Relaxed structures: In(101) on NbC(001) (rock salt structure)

The metal film is strained to fit the substrate, and the learned potential PET-MAD placed it. DFT then relaxed the substrate's upper half and the film's two nearest planes, with the rest of the film rigid.

The strained film alone (48 In atoms), relaxed in r2SCAN+rVV10:
48
Lattice="3.1645 9.4936 0 -9.4936 6.3291 0 0 0 28.9455" pbc="T T F"
In -6.033 14.985 15.089
In -1.916 1.502 15.211
In -4.033 3.845 15.227
In -0.849 4.66 15.229
In -6.013 6.21 15.209
In -2.846 7.032 15.177
In 0.329 7.833 15.212
In -8.236 8.555 15.218
In -5.085 9.351 15.197
In -1.935 10.175 15.213
In -7.173 11.723 15.191
In -4.064 12.535 15.266
In -7.946 6.532 17.921
In -0.509 11.303 17.944
In -5.793 12.865 17.945
In -0.521 2.611 17.977
In -5.792 4.194 17.987
In -2.622 4.985 17.958
In 0.563 5.761 17.981
In -4.742 7.33 17.959
In -1.575 8.111 17.968
In 1.613 8.932 18.002
In -6.853 9.694 17.982
In -3.683 10.477 17.995
In 0.094 1.03 20.656
In -2.016 3.403 20.656
In 1.149 4.194 20.656
In -7.29 4.985 20.656
In -4.126 5.777 20.656
In -0.961 6.568 20.656
In 2.204 7.359 20.656
In -6.235 8.15 20.656
In -3.071 8.941 20.656
In 0.094 9.732 20.656
In -5.18 11.314 20.656
In -2.016 12.105 20.656
In -1.801 1.429 23.355
In -3.911 3.802 23.355
In -0.746 4.594 23.355
In -6.02 6.176 23.355
In -2.856 6.967 23.355
In 0.309 7.758 23.355
In -8.13 8.549 23.355
In -4.965 9.34 23.355
In -1.801 10.132 23.355
In -7.075 11.714 23.355
In -3.91 12.505 23.355
In -6.02 14.878 23.355

The substrate's slab alone (44 C and 44 Nb atoms), relaxed in r2SCAN+rVV10:
88
Lattice="3.1645 9.4936 0 -9.4936 6.3291 0 0 0 28.9455" pbc="T T F"
C -3.165 3.163 5.5
C -0.001 3.163 5.5
C -6.33 6.328 5.5
C -3.165 6.328 5.5
C -0.001 6.328 5.5
C -6.33 9.492 5.5
C -3.165 9.492 5.5
C -0.001 9.492 5.5
C 3.164 9.492 5.5
C -6.33 12.657 5.5
C -3.165 12.657 5.5
Nb -1.583 1.582 5.676
Nb -4.747 4.746 5.676
Nb -1.583 4.746 5.676
Nb 1.582 4.746 5.676
Nb -7.912 7.911 5.676
Nb -4.747 7.911 5.676
Nb -1.583 7.911 5.676
Nb 1.582 7.911 5.676
Nb -4.747 11.075 5.676
Nb -1.583 11.075 5.676
Nb -4.747 14.24 5.676
Nb 0 0 7.774
C -1.582 1.582 7.774
Nb -3.164 3.164 7.774
Nb 0 3.164 7.774
C -4.747 4.747 7.774
C -1.582 4.747 7.774
C 1.582 4.747 7.774
Nb -6.329 6.329 7.774
Nb -3.165 6.329 7.774
Nb 0 6.329 7.774
C -7.911 7.911 7.774
C -4.747 7.911 7.774
C -1.582 7.911 7.774
C 1.582 7.911 7.774
Nb -6.329 9.494 7.774
Nb -3.164 9.494 7.774
Nb 0 9.494 7.774
C -4.747 11.076 7.774
C -1.582 11.076 7.774
Nb -6.329 12.658 7.774
Nb -3.165 12.658 7.774
C -4.747 14.24 7.774
Nb -1.583 1.581 9.941
Nb -4.748 4.745 9.941
Nb -1.583 4.745 9.941
Nb 1.581 4.745 9.941
Nb -7.912 7.91 9.941
Nb -4.748 7.91 9.941
Nb -1.583 7.91 9.941
Nb 1.581 7.91 9.941
Nb -4.748 11.074 9.941
Nb -1.583 11.074 9.941
Nb -4.748 14.239 9.941
C -3.165 3.163 10.059
C -0.001 3.163 10.059
C -6.33 6.328 10.059
C -3.165 6.328 10.059
C -0.001 6.328 10.059
C -6.33 9.492 10.059
C -3.165 9.492 10.059
C -0.001 9.492 10.059
C 3.164 9.492 10.059
C -6.33 12.657 10.059
C -3.165 12.657 10.059
Nb -3.165 3.163 12.107
Nb -0.001 3.163 12.107
Nb -6.33 6.328 12.107
Nb -3.165 6.328 12.107
Nb -0.001 6.328 12.107
Nb -6.33 9.492 12.107
Nb -3.165 9.492 12.107
Nb -0.001 9.492 12.107
Nb 3.164 9.492 12.107
Nb -6.33 12.657 12.107
Nb -3.165 12.657 12.107
C -1.583 1.581 12.275
C -4.748 4.745 12.275
C -1.583 4.745 12.275
C 1.581 4.745 12.275
C -7.912 7.91 12.275
C -4.748 7.91 12.275
C -1.583 7.91 12.275
C 1.581 7.91 12.275
C -4.748 11.075 12.275
C -1.583 11.074 12.275
C -4.748 14.239 12.275

The strained film alone (48 In atoms), relaxed in r2SCAN+rVV10:
48
Lattice="3.1645 9.4936 0 -9.4936 6.3291 0 0 0 28.9455" pbc="T T F"
In -1.618 2.421 14.514
In -3.728 4.794 14.514
In -0.563 5.586 14.514
In -9.002 6.377 14.514
In -5.837 7.168 14.514
In -2.673 7.959 14.514
In 0.492 8.75 14.514
In -7.947 9.541 14.514
In -4.783 10.332 14.514
In -1.618 11.123 14.514
In -6.892 12.706 14.514
In -3.728 13.497 14.514
In -3.515 2.828 17.284
In -0.351 3.619 17.284
In -5.625 5.201 17.284
In -2.46 5.993 17.284
In 0.704 6.784 17.284
In -7.734 7.575 17.284
In -4.57 8.366 17.284
In -1.405 9.157 17.284
In 1.759 9.948 17.284
In -6.68 10.739 17.284
In -3.515 11.53 17.284
In -5.625 13.904 17.284
In -0.125 1.639 19.983
In -2.235 4.012 19.983
In 0.93 4.804 19.983
In -7.509 5.595 19.983
In -4.345 6.386 19.983
In -1.18 7.177 19.983
In 1.984 7.968 19.983
In -6.454 8.759 19.983
In -3.29 9.55 19.983
In -0.125 10.341 19.983
In -5.399 11.924 19.983
In -2.235 12.715 19.983
In -2.02 2.038 22.682
In -4.13 4.412 22.682
In -0.965 5.203 22.682
In -6.239 6.785 22.682
In -3.075 7.576 22.682
In 0.09 8.367 22.682
In -8.349 9.159 22.682
In -5.184 9.95 22.682
In -2.02 10.741 22.682
In -7.294 12.323 22.682
In -4.13 13.114 22.682
In -6.239 15.488 22.682
